Relaxed structures: F-43m AlP(111)A on Fm-3m UN2(111)

4 cells of AlP(111)A on 4 of UN2(111), with [10-1] along [10-1]; the film is strained by −3.9% and −3.9% in the plane and +2.0% along its normal. The learned potential PET-MAD placed the film on the substrate, for up to three pairs of terminations. DFT then relaxed up to 6 Å on each side of the interface, with the rest of the substrate held and the rest of the film rigid, and the same atoms of each slab alone.

The interface (28 Al, 64 N, 28 P and 32 U atoms), relaxed in r2SCAN+rVV10:
152
Lattice="7.4276 0 0 -3.7138 6.4325 0 0 0 60.48" pbc="T T F"
N 1.858 1.074 7.53
N 5.572 1.074 7.53
N 0.001 4.29 7.53
N 3.715 4.29 7.53
U -0.001 2.143 8.292
U 3.713 2.143 8.292
U -1.858 5.359 8.292
U 1.856 5.359 8.292
N 1.858 3.213 9.036
N 5.571 3.213 9.036
N 0.001 6.43 9.036
N 3.715 6.43 9.036
N 0.002 2.142 10.562
N 3.715 2.142 10.562
N -1.855 5.358 10.562
N 1.859 5.358 10.562
U 1.855 3.215 11.297
U 5.569 3.215 11.297
U -0.002 6.431 11.297
U 3.712 6.431 11.297
N 1.857 1.07 12.05
N 5.57 1.07 12.05
N 0 4.286 12.05
N 3.714 4.286 12.05
N 0 0 13.528
N 3.714 0 13.528
N -1.857 3.216 13.528
N 1.857 3.216 13.528
U 1.857 1.072 14.286
U 5.571 1.072 14.286
U 0 4.288 14.286
U 3.714 4.288 14.286
N 0 2.144 15.044
N 3.714 2.144 15.044
N -1.857 5.36 15.044
N 1.857 5.36 15.044
N 1.857 1.072 16.561
N 5.571 1.072 16.561
N 0 4.288 16.561
N 3.714 4.288 16.561
U 0 2.144 17.319
U 3.714 2.144 17.319
U -1.857 5.36 17.319
U 1.857 5.36 17.319
N 0 0 18.077
N 3.714 0 18.077
N -1.857 3.216 18.077
N 1.857 3.216 18.077
N 0 2.144 19.593
N 3.714 2.144 19.593
N -1.857 5.36 19.593
N 1.857 5.36 19.593
U 0 0 20.351
U 3.714 0 20.351
U -1.857 3.216 20.351
U 1.857 3.216 20.351
N 1.857 1.072 21.109
N 5.571 1.072 21.109
N 0 4.288 21.109
N 3.714 4.288 21.109
N 0 0 22.625
N 3.714 0 22.625
N -1.857 3.216 22.625
N 1.857 3.216 22.625
U 1.857 1.072 23.383
U 5.571 1.072 23.383
U 0 4.288 23.383
U 3.714 4.288 23.383
N 0 2.144 24.141
N 3.714 2.144 24.141
N -1.857 5.36 24.141
N 1.857 5.36 24.141
N 1.847 1.078 25.673
N 5.581 1.078 25.672
N 0 4.276 25.672
N 3.714 4.288 25.65
U 0 2.144 26.42
U 3.714 2.143 26.406
U -1.856 5.361 26.406
U 1.856 5.361 26.406
N 3.715 -0.001 27.157
N 1.873 3.226 27.203
N 5.554 3.225 27.204
N 3.714 6.413 27.203
N 0 2.144 28.716
N 3.713 2.091 28.702
N -1.811 5.387 28.701
N 1.812 5.386 28.702
U 3.714 0 29.417
U 1.882 3.23 29.435
U 5.547 3.23 29.436
U 3.714 6.404 29.435
N 3.715 4.288 30.02
N 1.866 1.066 30.255
N 5.561 1.066 30.255
N 0 4.3 30.255
Al 1.793 1.108 32.129
Al 5.633 1.107 32.128
Al 0.001 4.216 32.128
P 2.081 3.346 32.663
P 5.352 3.342 32.662
P 3.713 6.173 32.663
P 3.713 0 32.822
Al 1.865 3.221 35.008
Al 5.561 3.221 35.008
Al 3.714 6.421 35.009
Al 3.714 -0.001 35.166
P 0 2.144 35.889
P 3.713 2.167 35.939
P -1.877 5.348 35.939
P 1.877 5.348 35.94
Al 0 2.143 38.287
Al 3.713 2.143 38.287
Al -1.857 5.359 38.287
Al 1.857 5.359 38.287
P 1.856 1.071 39.147
P 5.57 1.071 39.147
P 0 4.287 39.147
P 3.714 4.287 39.147
Al 1.857 1.071 41.505
Al 5.57 1.071 41.505
Al 0 4.287 41.505
Al 3.714 4.287 41.505
P 1.857 3.215 42.364
P 5.57 3.215 42.364
P 0 6.431 42.364
P 3.714 6.431 42.364
Al 1.857 3.215 44.723
Al 5.57 3.215 44.723
Al 0 6.432 44.723
Al 3.714 6.432 44.723
P 0 2.143 45.582
P 3.714 2.143 45.582
P -1.857 5.359 45.582
P 1.857 5.359 45.582
Al 0 2.143 47.94
Al 3.713 2.143 47.94
Al -1.857 5.359 47.94
Al 1.857 5.359 47.94
P 5.57 1.075 48.748
P -0.005 4.285 48.749
P 3.718 4.285 48.747
P 1.856 1.07 48.927
Al 5.562 1.231 51.082
Al -0.15 4.208 51.082
Al 3.845 4.206 51.081
Al 1.846 1.07 51.375
P 1.846 3.293 52.01
P 0.058 6.394 52.018
P 3.635 6.389 52.016
P 5.562 3.213 52.211
Al 1.847 5.355 52.946

The strained slab of F-43m AlP(111)A alone (28 Al and 28 P atoms), relaxed in r2SCAN+rVV10:
56
Lattice="7.4276 0 0 -3.7138 6.4325 0 0 0 33.6" pbc="T T F"
Al 1.709 1.155 6.612
Al 5.724 1.157 6.612
Al 0.003 4.112 6.612
P 2.123 3.364 6.679
P 5.311 3.366 6.679
P 3.716 6.126 6.679
P 0.003 6.43 6.748
Al 1.873 3.219 9.05
Al 5.562 3.22 9.05
Al 3.717 6.415 9.05
Al 0.004 6.429 9.16
P 0.004 2.14 9.948
P 3.718 2.154 9.974
P -1.865 5.35 9.974
P 1.873 5.349 9.974
Al 0.004 2.137 12.326
Al 3.718 2.137 12.326
Al -1.853 5.353 12.326
Al 1.861 5.353 12.326
P 1.861 1.065 13.186
P 5.575 1.065 13.186
P 0.004 4.281 13.186
P 3.718 4.281 13.186
Al 1.861 1.065 15.544
Al 5.575 1.065 15.544
Al 0.004 4.281 15.544
Al 3.718 4.281 15.544
P -1.853 3.209 16.404
P 1.861 3.209 16.404
P -3.71 6.425 16.404
P 0.004 6.425 16.404
Al -1.853 3.209 18.762
Al 1.861 3.209 18.762
Al -3.71 6.425 18.762
Al 0.004 6.425 18.762
P 0.004 2.137 19.622
P 3.718 2.137 19.622
P -1.853 5.353 19.622
P 1.861 5.353 19.622
Al 0.004 2.137 21.979
Al 3.718 2.137 21.979
Al -1.853 5.353 21.979
Al 1.861 5.353 21.979
P 5.574 1.069 22.787
P -0.001 4.278 22.789
P 3.722 4.279 22.787
P 1.861 1.063 22.966
Al 5.567 1.224 25.121
Al -0.145 4.202 25.121
Al 3.849 4.199 25.12
Al 1.85 1.063 25.415
P 1.85 3.286 26.049
P 0.063 6.388 26.057
P 3.64 6.383 26.056
P 5.566 3.207 26.25
Al 1.851 5.348 26.985

The interface (28 Al, 64 N, 28 P and 32 U atoms), relaxed in r2SCAN+rVV10:
152
Lattice="7.4276 0 0 -3.7138 6.4325 0 0 0 60.48" pbc="T T F"
N 1.858 1.074 7.567
N 5.572 1.074 7.567
N 0.001 4.29 7.567
N 3.715 4.29 7.567
U -0.001 2.143 8.33
U 3.713 2.143 8.33
U -1.858 5.359 8.33
U 1.856 5.359 8.33
N 1.858 3.213 9.074
N 5.571 3.213 9.074
N 0.001 6.43 9.074
N 3.715 6.43 9.074
N 0.002 2.142 10.6
N 3.715 2.142 10.6
N -1.855 5.358 10.6
N 1.859 5.358 10.6
U 1.855 3.215 11.335
U 5.569 3.215 11.335
U -0.002 6.431 11.335
U 3.712 6.431 11.335
N 1.857 1.07 12.088
N 5.57 1.07 12.088
N 0 4.286 12.088
N 3.714 4.286 12.088
N 0 0 13.566
N 3.714 0 13.566
N -1.857 3.216 13.566
N 1.857 3.216 13.566
U 1.857 1.072 14.324
U 5.571 1.072 14.324
U 0 4.288 14.324
U 3.714 4.288 14.324
N 0 2.144 15.082
N 3.714 2.144 15.082
N -1.857 5.36 15.082
N 1.857 5.36 15.082
N 1.857 1.072 16.598
N 5.571 1.072 16.598
N 0 4.288 16.598
N 3.714 4.288 16.598
U 0 2.144 17.356
U 3.714 2.144 17.356
U -1.857 5.36 17.356
U 1.857 5.36 17.356
N 0 0 18.114
N 3.714 0 18.114
N -1.857 3.216 18.114
N 1.857 3.216 18.114
N 0 2.144 19.63
N 3.714 2.144 19.63
N -1.857 5.36 19.63
N 1.857 5.36 19.63
U 0 0 20.389
U 3.714 0 20.389
U -1.857 3.216 20.389
U 1.857 3.216 20.389
N 1.857 1.072 21.147
N 5.571 1.072 21.147
N 0 4.288 21.147
N 3.714 4.288 21.147
N 0 0 22.663
N 3.714 0 22.663
N -1.857 3.216 22.663
N 1.857 3.216 22.663
U 1.857 1.072 23.421
U 5.571 1.072 23.421
U 0 4.288 23.421
U 3.714 4.288 23.421
N 0 2.144 24.179
N 3.714 2.144 24.179
N -1.857 5.36 24.179
N 1.857 5.36 24.179
N 1.849 1.077 25.71
N 5.577 1.052 25.704
N 0.021 4.293 25.704
N 3.702 4.295 25.712
U -0.004 2.146 26.443
U 3.728 2.148 26.442
U -1.854 5.347 26.442
U 1.855 5.361 26.426
N 3.707 0.004 27.242
N -1.835 3.204 27.192
N 7.425 0.001 27.27
N 1.855 3.218 27.27
N 3.789 2.21 28.742
N -1.876 5.263 28.743
N -0.046 2.171 28.787
N 1.85 5.365 28.808
U 1.854 3.231 29.434
U 0.027 6.418 29.431
U 3.7 6.428 29.434
U 5.554 3.226 29.49
N 1.989 0.996 30.118
N 5.435 1.11 30.555
N 3.71 4.291 30.553
N -0.1 4.387 30.555
P 1.022 1.554 31.388
Al 5.555 1.068 32.437
Al -0.004 4.304 32.437
Al 3.67 4.315 32.442
Al 1.806 1.101 33.435
P 1.833 5.375 33.388
P 3.794 2.22 33.535
P -1.881 5.253 33.535
P -0.222 2.273 33.683
Al 1.818 5.384 35.796
Al 3.715 2.184 35.89
Al -1.891 5.341 35.89
Al -0.091 2.198 36
P 3.682 0.019 36.726
P 7.383 0.007 36.738
P 1.829 3.253 36.738
P 5.502 3.257 36.845
Al 3.666 0.029 39.129
Al 7.38 0.029 39.129
Al 1.809 3.245 39.129
Al 5.523 3.245 39.129
P 1.809 1.101 39.989
P 5.523 1.101 39.989
P -0.048 4.317 39.989
P 3.666 4.317 39.989
Al 1.809 1.101 42.347
Al 5.523 1.101 42.347
Al -0.048 4.317 42.347
Al 3.666 4.317 42.347
P -0.048 2.173 43.206
P 3.666 2.173 43.206
P -1.905 5.389 43.206
P 1.809 5.389 43.206
Al -0.048 2.173 45.564
Al 3.666 2.173 45.564
Al -1.905 5.389 45.564
Al 1.809 5.389 45.564
P 3.666 0.029 46.424
P 7.38 0.029 46.424
P 1.809 3.245 46.424
P 5.523 3.245 46.424
Al 3.659 0.035 48.788
Al 7.375 0.019 48.784
Al 1.816 3.26 48.784
Al 5.501 3.26 48.783
P 1.784 1.12 49.649
P 5.538 1.119 49.648
P -0.055 4.3 49.648
P 3.658 4.324 49.625
Al 2.155 0.907 51.974
Al 5.161 0.906 51.969
Al 3.655 4.328 51.99
Al -0.063 4.733 51.97
P 3.658 2.239 53.037
P -1.968 5.372 53.041
P 1.845 5.368 53.039

The strained slab of F-43m AlP(111)A alone (28 Al and 28 P atoms), relaxed in r2SCAN+rVV10:
56
Lattice="7.4276 0 0 -3.7138 6.4325 0 0 0 35.84" pbc="T T F"
P -0.03 2.16 6.854
Al 1.48 1.289 8.554
Al 5.887 1.289 8.553
Al -0.031 3.904 8.553
Al 3.683 4.306 9.043
P 3.683 2.05 9.236
P -1.791 5.433 9.236
P 1.729 5.433 9.236
P -0.031 2.161 10.066
Al 3.682 2.128 11.7
Al -1.86 5.394 11.7
Al 1.797 5.394 11.7
Al -0.032 2.162 12.285
P 3.682 0.017 12.648
P 1.915 3.285 12.715
P 5.449 3.285 12.715
P 3.682 6.346 12.715
Al 3.68 0.016 15.059
Al 7.394 0.016 15.059
Al 1.823 3.232 15.059
Al 5.537 3.232 15.059
P 1.823 1.088 15.919
P 5.537 1.088 15.919
P -0.034 4.304 15.919
P 3.68 4.304 15.919
Al 1.823 1.088 18.277
Al 5.537 1.088 18.277
Al -0.034 4.304 18.277
Al 3.68 4.304 18.277
P -0.034 2.16 19.137
P 3.68 2.16 19.137
P -1.891 5.377 19.137
P 1.823 5.377 19.137
Al -0.034 2.16 21.494
Al 3.68 2.16 21.494
Al -1.89 5.377 21.494
Al 1.823 5.377 21.494
P 3.68 0.016 22.354
P 7.394 0.016 22.354
P 1.823 3.232 22.354
P 5.537 3.232 22.354
Al 3.674 0.023 24.718
Al 7.39 0.006 24.714
Al 1.831 3.248 24.714
Al 5.515 3.248 24.713
P 1.798 1.107 25.58
P 5.552 1.107 25.578
P -0.041 4.288 25.578
P 3.672 4.312 25.555
Al 2.169 0.894 27.904
Al 5.175 0.893 27.899
Al 3.669 4.315 27.921
Al -0.048 4.721 27.9
P 3.672 2.227 28.967
P -1.953 5.359 28.972
P 1.86 5.356 28.969
